Relaxed point defects in BaSr2Fe2O6 (I4/mmm)

Each is one defect in a periodic cell, named by the atoms that it adds and removes. Nearby atoms may have rearranged, and its site needn't be the most stable one. Unless it was free, the lattice is the bulk crystal's, which may come from another functional.

One interstitial O atom (Ba4Fe8O25Sr8), relaxed in r2SCAN+U with the lattice free:
45
Lattice="1.9631 1.9398 -10.4479 5.8959 -1.9388 10.4493 1.9622 -5.8212 -10.4485" pbc="T T T"
Fe 3.916 -3.869 -18.601
O 3.905 -3.858 -16.701
Sr 3.883 -3.835 -14.26
O 3.965 -1.927 -12.429
O 5.885 -3.922 -12.318
Ba 3.877 -3.831 -10.439
Ba 3.878 -0.03 -10.435
O 5.882 -3.921 -8.575
O 3.817 -5.812 -8.454
O 7.948 -5.81 -8.467
O 1.954 -4.006 -8.45
Fe 1.952 -1.938 -8.381
O 3.964 -1.93 -8.437
O 1.954 0.142 -8.434
Fe 5.894 -5.808 -8.134
Fe 5.888 -1.937 -8.139
Sr 3.884 -3.838 -6.612
Sr 7.889 -3.837 -6.565
Sr 3.882 -0.027 -6.605
O 1.946 -1.943 -6.381
O 5.899 -5.797 -6.278
O 5.896 -1.945 -6.262
O 3.911 -3.857 -4.165
O 3.909 -0.004 -4.149
O 7.862 -3.859 -4.046
Sr 1.919 -1.965 -3.862
Sr 5.926 -5.774 -3.821
Sr 5.924 -1.963 -3.815
Fe 3.92 -3.864 -2.288
Fe 3.914 0.007 -2.293
O 7.854 -5.944 -1.993
O 5.844 -3.871 -1.99
Fe 7.856 -3.863 -2.046
O 7.854 -1.796 -1.977
O 1.86 0.008 -1.959
O 5.99 0.011 -1.972
O 3.926 -1.88 -1.852
Ba 5.93 -5.771 0.008
O 7.852 -3.87 0.011
Ba 5.931 -1.97 0.012
O 3.923 -1.879 1.891
O 5.843 -3.874 2.002
Sr 5.925 -1.966 3.833
O 5.903 -1.943 6.274
Fe 5.892 -1.932 8.174
